Relaxed surfaces of CsSn4S8 (R-3m)

Miller indices refer to the conventional cell with roughly a = 7.4 Å, c = 26.3 Å. A slab's termination, or an adsorbate's site, needn't be the most stable one. Unless it was free, the lattice is the bulk crystal's, which may come from another functional.

A (10-14) slab (3 Cs, 24 S and 12 Sn atoms), relaxed in r2SCAN with the first 16 atoms held:
39
Lattice="7.4233 0 0 0 12.3175 0 0 0 30.2303" pbc="T T F"
Sn 0 1.685 12.807
Sn 3.712 1.685 12.807
Cs 3.712 7.844 12.807
S 0 4.231 13.323
S 3.712 4.234 13.323
S 1.854 1.375 14.601
S 5.569 1.375 14.601
Sn 1.856 3.922 15.115
Sn 5.567 3.922 15.115
S 1.858 6.469 15.629
S 5.566 6.469 15.629
S 0 3.61 16.907
S 3.712 3.612 16.907
Cs 0 0 17.424
Sn 0 6.159 17.424
Sn 3.712 6.159 17.424
Sn 0 9.501 8.222
Sn 3.712 9.543 8.204
S 0 12.04 8.711
S 3.712 12.071 8.722
S 1.863 9.223 9.993
S 5.56 9.223 9.993
Sn 1.851 11.806 10.511
Sn 5.572 11.806 10.511
S 1.851 2.024 11.058
S 5.573 2.024 11.058
S 0 11.477 12.313
S 3.712 11.466 12.308
S 0 8.57 17.909
S 3.712 8.666 18.057
S 1.888 5.765 19.123
S 5.536 5.765 19.123
Sn 1.783 8.389 19.916
Sn 5.641 8.389 19.916
S 1.041 10.809 20.331
S 6.382 10.809 20.331
S 0 7.518 21.431
S 3.712 8.342 21.507
Cs 3.712 5.019 22.001

A (0001) slab (4 Cs, 32 S and 16 Sn atoms), relaxed in r2SCAN with the first 34 atoms held:
52
Lattice="7.4233 0 0 0 12.8576 0 0 0 34.0713" pbc="T T F"
Sn 0 2.143 12.613
Sn 3.712 2.143 12.613
Sn 1.856 5.357 12.613
Sn 5.567 5.357 12.613
Sn 0 8.572 12.613
Sn 3.712 8.572 12.613
Sn 1.856 11.786 12.613
Sn 5.567 11.786 12.613
S 0 0 14.082
S 1.854 3.215 14.084
S 5.569 3.215 14.084
S 0 6.427 14.084
S 3.712 6.429 14.082
S 1.858 9.644 14.084
S 5.566 9.644 14.084
S 3.712 12.856 14.084
Cs 0 4.286 17.036
Cs 3.712 10.715 17.036
S 0 2.145 19.987
S 3.712 2.143 19.989
S 1.854 5.356 19.987
S 5.569 5.356 19.987
S 0 8.572 19.989
S 3.712 8.574 19.987
S 1.858 11.785 19.987
S 5.566 11.785 19.987
Sn 0 0 21.458
Sn 3.712 0 21.458
Sn 1.856 3.214 21.458
Sn 5.567 3.214 21.458
Sn 0 6.429 21.458
Sn 3.712 6.429 21.458
Sn 1.856 9.643 21.458
Sn 5.567 9.643 21.458
Cs 0 12.85 8.509
S 1.849 1.066 11.125
S 5.574 1.066 11.125
S 0 4.283 11.15
S 0 10.714 11.133
S 3.712 10.715 11.136
S 3.712 4.293 11.152
S 1.858 7.498 11.159
S 5.565 7.498 11.159
S 1.862 1.077 22.946
S 5.561 1.077 22.946
S 0 4.286 22.935
S 3.712 4.287 22.938
S 1.853 7.502 22.913
S 5.57 7.502 22.913
S 0 10.707 22.919
S 3.712 10.718 22.921
Cs 3.712 2.151 25.562

A (01-18) slab (4 Cs, 32 S and 16 Sn atoms), relaxed in r2SCAN with the first 19 atoms held:
52
Lattice="7.4233 0 0 0 19.291 0 0 0 28.9871" pbc="T T F"
Sn 1.856 1.076 12.612
Sn 5.567 1.076 12.612
S 1.858 15.883 13.27
S 5.566 15.883 13.27
S 0 2.702 13.426
S 3.712 2.701 13.429
Cs 0 7.865 14.086
Sn 0 17.51 14.086
Sn 3.712 17.51 14.086
S 0 13.028 14.745
S 3.712 13.029 14.742
S 1.858 19.138 14.901
S 5.566 19.138 14.901
Sn 1.856 14.654 15.56
Sn 5.567 14.654 15.56
S 1.854 10.169 16.218
S 5.569 10.169 16.218
S 0 16.279 16.377
S 3.712 16.28 16.374
Cs 0 0.021 8.511
S 3.712 6.478 8.673
S 0 5.526 9.133
S 1.715 2.214 10.346
S 5.708 2.214 10.346
Sn 1.907 7.111 10.289
Sn 5.516 7.111 10.289
S 0 8.737 10.407
Sn 3.712 3.96 10.987
Sn 0 4.008 11.181
S 3.712 8.596 11.334
Cs 3.712 11.954 11.585
S 0 18.683 11.845
S 3.712 18.735 11.795
S 1.77 5.578 12.214
S 5.653 5.578 12.214
Cs 3.712 2.293 17.031
Sn 0 11.801 17.04
Sn 3.712 11.809 17.07
S 3.712 7.348 17.507
S 0 7.342 17.569
S 1.845 13.419 17.835
S 5.578 13.419 17.835
Sn 1.86 8.932 18.492
Sn 5.563 8.932 18.492
S 0 10.514 19.301
S 3.712 10.513 19.309
S 1.93 4.342 19.404
S 5.493 4.342 19.404
Sn 3.712 6.032 19.628
Sn 0 5.962 19.702
S 1.924 7.611 20.663
S 5.5 7.611 20.663

A (12-32) slab (5 Cs, 40 S and 20 Sn atoms), relaxed in r2SCAN with the first 21 atoms held:
65
Lattice="12.3175 0 0 1.1039 14.339 0 0 0 28.3294" pbc="T T F"
S 0.864 3.997 12.043
S 7.573 11.165 12.04
S 5.848 0.292 12.969
S 12.56 7.459 12.97
Sn 8.396 0.789 13.104
Sn 2.789 7.958 13.104
S 10.943 1.285 13.239
S 5.335 8.457 13.238
S 10.322 4.751 14.167
S 4.713 11.919 14.165
Sn 0.552 5.248 14.299
Cs 1.104 12.417 14.299
Sn 7.263 12.417 14.299
S 3.099 5.745 14.43
S 9.812 12.916 14.433
S 8.086 2.039 15.36
S 2.479 9.211 15.359
Sn 10.633 2.538 15.494
Sn 5.026 9.707 15.494
S 0.862 3.037 15.628
S 7.573 10.204 15.629
S 8.631 3.486 7.771
S 0.571 5.021 8.302
Sn 5.266 11.502 8.295
S 7.697 12.151 8.508
Sn 10.748 4.142 8.694
S 5.975 1.315 9.345
Sn 2.468 9.079 9.413
S 12.261 8.475 9.601
Cs 8.909 9.029 9.57
Sn 8.309 1.84 9.679
S 5.451 9.375 9.778
S 10.979 2.021 9.887
S 4.763 12.864 10.529
S 10.232 5.601 10.64
Sn 12.782 6.342 10.586
Sn 7.266 13.405 10.57
S 2.965 6.798 10.727
S 9.82 13.932 10.854
Cs 4.442 3.529 11.736
S 2.508 10.182 11.83
S 8.132 3.069 11.856
Sn 5.055 10.657 11.851
Sn 10.704 3.476 12.006
S 6.949 13.682 16.377
S 12.602 6.484 16.66
Sn 9.511 14.057 16.768
Sn 2.859 6.984 16.899
S 5.459 7.568 16.853
S 10.881 0.433 16.957
Cs 9.212 7.494 17.184
S 4.762 11.215 17.613
S 10.393 3.914 17.695
S 9.872 11.787 17.731
Sn 0.724 4.227 17.798
Sn 7.418 11.61 17.943
S 3.093 4.799 18.075
Cs 3.938 1.355 18.567
Sn 5.031 9.086 18.789
S 7.348 0.656 18.943
S 2.877 8.265 19.234
Sn 10.635 1.831 19.257
S 0.736 2.578 19.553
S 7.203 9.632 19.623
S 7.479 13.382 19.8

A (11-29) slab (5 Cs, 40 S and 20 Sn atoms), relaxed in r2SCAN with the first 26 atoms held:
65
Lattice="12.8576 0 0 -2.1429 14.2209 0 0 0 29.078" pbc="T T F"
Sn 5.357 1.298 12.807
Sn 11.786 1.298 12.807
S 0 3.665 12.804
S 6.427 3.666 12.805
Cs 10.715 8.408 12.807
S 2.145 13.151 12.81
S 8.572 13.152 12.811
S 3.215 2.214 13.958
S 9.644 2.212 13.961
S -1.072 11.696 13.965
S 5.356 11.699 13.963
Sn 0 14.066 13.962
Sn 6.429 14.066 13.962
S -0.002 0.76 15.114
S 6.429 0.759 15.112
Cs 4.286 5.502 15.116
S 2.143 10.246 15.12
S 8.574 10.244 15.118
Sn 3.214 12.613 15.116
Sn 9.643 12.613 15.116
S -1.072 8.793 16.272
S 5.356 8.79 16.274
Sn 0 11.159 16.271
Sn 6.429 11.159 16.271
S 1.072 13.526 16.269
S 7.501 13.529 16.267
S 10.393 4.247 8.192
Cs 0.029 0.371 8.327
S 7.381 3.174 9.422
S 1.043 3.428 9.386
Sn 8.716 5.462 9.51
S 10.178 7.562 9.557
S 6.462 6.447 9.848
S -0.8 6.798 10.039
Sn 11.766 4.242 10.302
S 4.233 1.962 10.49
S 10.706 1.767 10.574
Sn 5.431 4.272 10.633
S 3.364 5.252 11.544
Sn 8.556 2.647 11.648
Sn 2.136 2.957 11.608
S 7.475 0.347 11.668
S 1.084 0.429 11.697
S 9.589 4.937 11.779
Cs 4.086 8.854 12.183
S 2.271 7.328 17.155
S 8.441 7.342 17.189
Sn 9.663 9.647 17.419
Sn 3.145 9.686 17.438
S 10.69 12.044 17.394
S 4.31 12.05 17.36
Cs 10.574 2.591 17.618
S 11.666 5.739 18.515
S 5.384 5.845 18.498
S 7.487 10.573 18.507
S 1.152 10.803 18.454
Sn 6.395 8.208 18.56
Sn -0.007 8.034 18.749
Sn 9.552 6.614 19.303
Sn 3.122 6.703 19.495
S 10.459 8.989 19.697
S 4.246 9.073 19.667
S 8.685 4.439 19.967
S 7.512 7.603 20.735
Sn 6.469 5.239 20.842

A (11-26) slab (4 Cs, 32 S and 16 Sn atoms), relaxed in r2SCAN with the first 19 atoms held:
52
Lattice="12.3175 0 0 -4.4738 12.0541 0 0 0 28.6971" pbc="T T F"
S 0.271 1.244 12.452
S -1.968 7.271 12.455
S 3.127 3.446 12.922
S 0.891 9.476 12.923
Sn 0.581 3.644 13.399
Sn -1.656 9.671 13.399
S 10.352 3.842 13.876
S 8.114 9.867 13.875
S 3.13 0.018 14.344
S 0.891 6.044 14.346
Sn 0.581 0.216 14.821
Cs 6.74 0.216 14.821
Sn -1.656 6.243 14.821
S 10.349 0.413 15.298
S 8.114 6.441 15.295
S 0.891 2.619 15.767
S -1.346 8.643 15.765
Sn 10.662 2.814 16.242
Sn 8.425 8.841 16.242
S 1.952 5.651 8.268
S 5.203 7.017 9.059
Cs 11.349 1.967 9.233
Sn 2.75 7.705 9.314
S 2.875 10.15 9.417
S 2.496 2.144 9.617
S 5.194 5.02 9.655
S 0.126 8.152 9.721
Sn 2.786 4.477 10.331
Sn 0.674 10.437 10.652
S -1.934 10.742 11.045
S 0.234 4.666 11.107
S 5.404 0.721 11.32
S 2.97 6.874 11.651
Sn 2.939 1.108 11.863
Sn 0.519 7.043 11.999
Cs 6.483 6.949 12.275
S 8.135 2.855 16.492
S 5.818 9.16 16.482
S -1.192 5.177 17.047
S -3.621 11.257 17.132
Sn 6.144 11.456 17.655
Cs 2.238 5.575 17.815
Sn 8.243 5.347 17.872
S 5.688 5.681 18.078
S 3.62 11.601 18.097
S 10.904 1.783 18.576
S 8.505 8.004 18.598
Sn 5.932 8.009 18.693
Sn 8.301 2.024 18.905
S 3.768 8.126 19.799
S 6.412 10.355 19.906
Sn 3.906 10.532 20.506

A (01-15) slab (3 Cs, 24 S and 12 Sn atoms), relaxed in r2SCAN with the first 13 atoms held:
39
Lattice="7.4233 0 0 3.7117 13.8942 0 0 0 27.5177" pbc="T T F"
S 5.569 11.641 12.283
S 9.277 11.641 12.283
Sn 3.712 13.405 12.735
Sn 7.423 13.405 12.735
S 1.858 1.274 13.187
S 5.566 1.274 13.187
S 3.712 9.164 14.33
S 7.423 9.165 14.327
Cs 3.712 3.979 14.781
Sn 5.567 10.926 14.781
Sn 9.279 10.926 14.781
S 3.712 12.688 15.235
S 7.423 12.688 15.232
S 1.76 2.759 8.289
S 5.663 2.759 8.289
Sn 3.712 4.614 8.821
S 1.763 6.256 8.826
S 5.66 6.256 8.826
Sn 7.423 4.552 8.954
S 7.423 0.249 10.274
S 3.712 0.257 10.252
Sn 1.852 1.99 10.69
Sn 5.571 1.99 10.69
Cs 7.423 8.697 10.786
S 3.712 3.725 11.231
S 7.423 3.728 11.32
S 1.937 6.652 16.124
S 5.486 6.652 16.124
Sn 3.712 8.401 16.834
Sn 7.423 8.519 17.001
S 5.414 10.341 17.228
S 9.432 10.341 17.228
S 7.423 3.83 17.64
Cs 7.423 0.367 18.275
Sn 1.802 5.527 18.311
Sn 5.622 5.527 18.311
S 3.712 3.917 18.517
S 3.712 7.313 19.124
S 7.423 6.54 19.717

A (02-21) slab (8 Cs, 64 S and 32 Sn atoms), relaxed in r2SCAN with the first 34 atoms held:
104
Lattice="14.8466 0 0 -3.7117 17.8206 0 0 0 29.1443" pbc="T T F"
Sn 0 3.875 12.977
Sn 3.712 3.875 12.977
Sn 7.423 3.875 12.977
Sn 11.135 3.875 12.977
Sn -1.856 12.786 12.977
Sn 1.856 12.786 12.977
Sn 5.567 12.786 12.977
Sn 9.279 12.786 12.977
S 1.858 2.286 13.864
S 5.566 2.286 13.864
S 9.281 2.286 13.864
S 12.989 2.286 13.864
S 0 11.198 13.864
S 3.712 11.196 13.861
S 7.423 11.198 13.864
S 11.135 11.196 13.861
Cs 0 17.048 14.572
Cs 7.423 17.048 14.572
S 0 5.078 15.283
S 3.712 5.076 15.281
S 7.423 5.078 15.283
S 11.135 5.076 15.281
S -1.854 13.989 15.28
S 1.854 13.989 15.28
S 5.569 13.989 15.28
S 9.277 13.989 15.28
Sn 1.856 3.489 16.168
Sn 5.567 3.489 16.168
Sn 9.279 3.489 16.168
Sn 12.991 3.489 16.168
Sn 0 12.399 16.168
Sn 3.712 12.399 16.168
Sn 7.423 12.399 16.168
Sn 11.135 12.399 16.168
S 7.534 5.411 8.639
S 3.868 5.739 8.629
S 11.186 5.702 8.683
S 5.456 14.473 8.724
S 9.124 14.455 8.687
S -2.241 15.124 8.957
S 1.831 15.457 9.119
S 0.199 6.817 9.308
Sn -0.08 13.652 9.385
S 0.024 3.386 9.49
Cs 10.289 17.713 9.696
Sn 5.61 4.458 9.939
Sn 1.89 5.015 9.894
Sn 13.269 5.238 9.852
Sn 9.37 4.417 9.959
Sn 7.307 13.376 9.953
Sn 11.086 13.567 9.983
Sn 3.453 13.996 9.992
S 3.663 2.921 10.615
S 2.233 11.915 10.623
S 7.387 2.733 10.722
S 11.049 2.746 10.711
S -2.133 11.759 10.686
S 9.267 11.757 10.68
S 5.73 11.633 10.782
Cs 3.735 8.699 10.898
Cs 10.983 8.664 11.114
S -0.026 14.325 12.11
S 5.636 5.535 12.196
S 9.249 5.521 12.201
S 12.723 5.738 12.194
S 2.175 5.753 12.209
S 7.416 14.462 12.199
S 11.035 14.517 12.302
S 3.779 14.55 12.391
S 7.356 1.725 16.753
S 0.1 1.758 16.843
S 3.719 1.813 16.945
S 8.96 10.522 16.935
S 5.499 10.74 16.948
S 1.886 10.753 16.943
S 11.161 1.949 17.034
S -1.588 10.537 16.95
Cs 0.152 7.611 18.03
Cs 7.4 7.575 18.247
S 5.405 4.641 18.362
S 0.086 13.528 18.433
S 3.748 13.541 18.422
S 8.902 4.36 18.522
S 1.868 4.518 18.464
S 13.268 4.516 18.459
S 7.472 13.354 18.53
Sn 7.682 2.279 19.153
Sn 0.049 2.708 19.161
Sn 3.828 2.898 19.192
Sn 5.525 11.816 19.206
Sn 1.765 11.857 19.185
Sn -2.134 11.037 19.293
Sn 9.245 11.26 19.251
Cs -2.866 16.383 19.448
S 11.111 12.888 19.654
Sn 11.215 2.622 19.76
S 10.936 9.458 19.836
S 9.304 0.818 20.025
S 13.376 1.151 20.188
S 5.679 1.802 20.42
S 2.011 1.82 20.458
S 7.267 10.536 20.515
S -0.051 10.573 20.462
S 3.601 10.864 20.506

A (10-11) slab (4 Cs, 32 S and 16 Sn atoms), relaxed in r2SCAN with the first 20 atoms held:
52
Lattice="7.4233 0 0 0 18.203 0 0 0 28.8761" pbc="T T F"
S 0 3.373 12.7
S 3.712 3.375 12.701
S 0 12.477 12.701
S 3.712 12.474 12.7
S 1.858 6.485 13.049
S 5.566 6.485 13.049
S 1.854 15.587 13.049
S 5.569 15.587 13.049
Sn 0 5.308 14.438
Sn 3.712 5.308 14.438
Sn 0 14.409 14.438
Sn 3.712 14.409 14.438
S 1.858 4.13 15.827
S 5.566 4.13 15.827
S 1.854 13.232 15.827
S 5.569 13.232 15.827
S 0 7.243 16.176
S 3.712 7.24 16.175
S 0 16.342 16.175
S 3.712 16.344 16.176
Sn 0 12.876 8.189
Sn 3.712 12.943 8.198
S 1.037 2.677 9.528
S 6.387 2.677 9.528
S 1.868 11.762 9.58
S 5.555 11.762 9.58
S 3.712 5.401 9.816
S 0 14.799 9.94
S 3.712 14.82 9.976
S 0 6.062 10.231
Cs 3.712 8.715 10.96
Sn 1.777 4.559 11.126
Sn 5.647 4.559 11.126
Sn 1.852 13.663 11.366
Sn 5.571 13.663 11.366
Cs 0 0.106 11.55
Cs 3.712 1.407 17.326
Sn 1.86 6.053 17.51
Sn 5.564 6.053 17.51
Sn 1.935 15.158 17.75
Sn 5.488 15.158 17.75
Cs 0 11.002 17.916
S 3.712 13.655 18.645
S 0 4.897 18.901
S 3.712 4.917 18.936
S 0 14.316 19.06
S 1.844 7.954 19.297
S 5.58 7.954 19.297
S 2.675 17.04 19.349
S 4.748 17.04 19.349
Sn 0 6.774 20.678
Sn 3.712 6.84 20.687

A (02-21) slab (4 Cs, 32 S and 16 Sn atoms), relaxed in r2SCAN with the first 21 atoms held:
52
Lattice="7.4233 0 0 -3.7117 17.8206 0 0 0 29.1435" pbc="T T F"
S 1.858 5.465 12.797
S 5.566 5.465 12.797
S 0 14.375 12.8
S 3.712 14.373 12.797
Sn 0 3.875 13.684
Sn 3.712 3.875 13.684
Sn -1.856 12.786 13.684
Sn 1.856 12.786 13.684
S 1.858 2.286 14.572
S 5.566 2.286 14.572
S 0 11.198 14.571
S 3.712 11.196 14.569
Cs 0 17.048 15.28
S 0 5.078 15.991
S 3.712 5.076 15.988
S -1.854 13.989 15.988
S 1.854 13.989 15.988
Sn 1.856 3.489 16.875
Sn 5.567 3.489 16.875
Sn 0 12.399 16.875
Sn 3.712 12.399 16.875
S 1.033 2.871 8.342
S 6.391 2.871 8.342
S -1.947 14.359 9.28
S 1.947 14.359 9.28
S 3.712 5.503 9.363
Cs 3.712 17.587 9.491
S 0 5.955 9.938
Sn 1.787 4.283 10.358
Sn 5.637 4.283 10.358
Sn 0 13.25 10.46
Sn 3.712 13.236 10.566
S 3.712 2.689 11.407
S -1.929 11.551 11.446
S 1.929 11.551 11.446
Cs 3.712 8.277 11.509
S 0 2.641 11.583
S -1.847 10.729 17.668
S 1.847 10.729 17.668
S 0 1.919 17.801
S 3.712 1.924 17.848
Cs 0 7.758 18.588
S 1.847 4.669 19.229
S 5.577 4.669 19.229
S 0 13.498 19.182
S 3.712 13.5 19.165
Sn -1.863 11.757 19.964
Sn 1.863 11.757 19.964
Sn 0 3.075 20.103
Sn 3.712 3.129 20.138
S 0 10.559 21.119
S 3.712 10.634 21.186

A (02-21) slab (6 Cs, 48 S and 24 Sn atoms), relaxed in r2SCAN with the first 21 atoms held:
78
Lattice="7.4233 0 0 -3.7117 17.8206 0 0 0 35.5257" pbc="T T F"
S 0 5.078 15.991
S 3.712 5.076 15.988
S -1.854 13.989 15.988
S 1.854 13.989 15.988
Sn 1.856 3.489 16.875
Sn 5.567 3.489 16.875
Sn 0 12.399 16.875
Sn 3.712 12.399 16.875
S 0 1.901 17.762
S 3.712 1.9 17.76
S -1.854 10.81 17.763
S 1.854 10.81 17.763
Cs 0 7.751 18.471
S 1.854 4.692 19.179
S 5.569 4.692 19.179
S 0 13.6 19.18
S 3.712 13.602 19.182
Sn 0 3.102 20.067
Sn 3.712 3.102 20.067
Sn -1.856 12.013 20.067
Sn 1.856 12.013 20.067
S 1.037 3.113 8.271
S 6.387 3.113 8.271
Cs 3.712 17.796 9.327
S 3.712 5.678 9.413
S -1.964 14.606 9.394
S 1.964 14.606 9.394
S 0 6.117 10.051
Sn 1.781 4.416 10.34
Sn 5.642 4.416 10.34
Sn 0 13.38 10.446
Sn 3.712 13.453 10.645
S 3.712 2.769 11.321
S -1.982 11.661 11.427
S 1.982 11.661 11.427
S 0 2.751 11.53
Cs 3.712 8.383 11.633
S 1.903 5.48 12.882
S 5.52 5.48 12.882
S 0 14.392 12.856
S 3.712 14.471 12.942
Sn 3.712 3.887 13.602
Sn 0 3.971 13.64
Sn -1.855 12.788 13.677
Sn 1.855 12.788 13.677
S 1.847 2.33 14.608
S 5.576 2.33 14.608
S 0 11.222 14.56
S 3.712 11.235 14.584
Cs 0 17.13 15.185
S 0 10.435 20.845
S 1.838 1.511 20.897
S 5.586 1.511 20.897
S 3.712 10.411 20.858
Cs 3.712 16.243 21.736
S -1.974 13.178 22.319
S 1.974 13.178 22.319
S 0 4.278 22.359
S 3.712 4.293 22.382
Sn 1.858 2.678 23.242
Sn 5.565 2.678 23.242
Sn 3.712 11.505 23.251
Sn 0 11.586 23.286
S -1.954 9.778 23.996
S 1.954 9.778 23.996
S 3.712 1.056 24.107
S 0 1.08 24.164
Cs 3.712 6.888 25.233
S 1.864 3.791 25.631
S 5.559 3.791 25.631
S 3.712 12.462 25.586
S 0 12.434 26.173
Sn -1.809 10.665 26.321
Sn 1.809 10.665 26.321
Sn 3.712 2.154 26.438
Sn 0 2.221 26.488
S 0 9.161 27.183
S 3.712 9.706 27.616

A (21-31) slab (5 Cs, 40 S and 20 Sn atoms), relaxed in r2SCAN with the first 22 atoms held:
65
Lattice="9.8292 0 0 1.4198 17.7488 0 0 0 28.477" pbc="T T F"
Sn 3.513 3.993 12.491
Cs 4.223 12.867 12.491
Sn 9.138 12.867 12.491
S 3.123 1.481 13.029
S 8.75 10.355 13.028
S 6.706 0.848 13.165
S 2.5 9.725 13.163
Sn 2.111 7.21 13.7
Sn 7.736 16.084 13.7
S 1.723 4.695 14.238
S 7.346 13.572 14.236
S 5.303 4.065 14.373
S 1.1 12.939 14.371
Sn 4.915 1.552 14.91
Cs 9.829 1.552 14.91
Sn 10.539 10.427 14.91
S 10.149 7.915 15.449
S 5.946 16.789 15.448
S 3.903 7.282 15.585
S 9.526 16.159 15.582
Sn 3.513 4.769 16.12
Sn 9.138 13.644 16.12
S 3.333 5.359 8.066
S 9.186 14.73 8.187
S 9.718 6.989 8.631
Sn 8.943 12.285 8.725
S 9.253 8.962 9.078
S 3.205 0.927 9.177
Sn 3.288 3.285 9.234
S 6.781 0.171 9.616
Cs 6.349 7.084 9.61
S 2.851 8.852 9.784
Sn 2.007 6.544 9.981
Sn 8.12 15.555 10.153
S 5.281 3.36 10.746
S 0.984 12.089 10.667
S 7.356 13.017 10.673
S 1.535 4.001 10.776
Sn 4.932 0.791 11.11
Sn 0.845 9.56 11.156
S 6.052 16.038 11.671
S 3.857 6.407 11.926
S 10.183 7.135 11.948
S 9.663 15.378 12.104
S 3.092 2.256 16.576
S 8.741 11.2 16.658
S 2.463 10.495 16.751
S 6.591 1.577 16.936
Cs 6.993 7.928 17.29
Sn 2.1 8.006 17.457
Sn 7.636 16.882 17.482
S 5.319 4.882 17.822
S 1.208 13.825 17.776
S 7.375 14.266 17.818
S 1.764 5.486 17.865
Sn 10.461 11.05 18.619
Sn 4.657 2.122 18.715
S 5.699 17.257 18.881
S 10.058 8.637 19.03
S 3.912 8.172 19.108
Cs 4.225 14.259 19.43
Sn 9.314 14.452 19.406
S 9.351 16.812 19.432
Sn 3.699 5.72 19.672
S 9.324 12.56 20.769

A (10-17) slab (4 Cs, 32 S and 16 Sn atoms), relaxed in r2SCAN with the first 26 atoms held:
52
Lattice="7.4233 0 0 -3.7117 17.4144 0 0 0 31.2526" pbc="T T F"
S -1.854 11.3 13.087
S 1.854 11.3 13.087
Cs 0 0 13.266
Sn -1.856 8.707 13.266
Sn 1.856 8.707 13.266
S 1.858 6.115 13.445
S 5.566 6.115 13.445
S 0 14.068 14.722
S 3.712 14.071 14.721
Sn 0 11.476 14.899
Sn 3.712 11.476 14.899
S 0 8.884 15.076
S 3.712 8.881 15.077
S -1.858 16.837 16.352
S 1.858 16.837 16.352
Cs 3.712 5.538 16.532
Sn -1.856 14.245 16.532
Sn 1.856 14.245 16.532
S -1.854 11.652 16.711
S 1.854 11.652 16.711
S 0 2.192 17.987
S 3.712 2.194 17.987
Sn 0 17.014 18.164
Sn 3.712 17.014 18.164
S 0 14.419 18.342
S 3.712 14.421 18.342
S 0 3.001 8.224
S 3.712 2.974 8.221
Sn 0 0.426 8.39
Sn 3.712 0.394 8.416
S 1.855 5.791 9.849
S 5.568 5.791 9.849
Sn 1.86 3.228 10.013
Sn 5.563 3.228 10.013
S 1.849 0.605 10.196
S 5.574 0.605 10.196
S 0 8.526 11.474
S 3.712 8.52 11.467
Sn 0 5.972 11.633
Sn 3.712 5.968 11.633
S 0 3.374 11.823
S 3.712 3.38 11.825
Cs 0 9.175 18.508
S 2.667 5.022 19.716
S 4.756 5.022 19.716
Sn 1.934 2.524 19.874
Sn 5.489 2.524 19.874
S -1.89 17.187 19.909
S 1.89 17.187 19.909
S 0 3.017 21.384
S 3.712 2.138 21.604
Cs 0 0.022 22.817
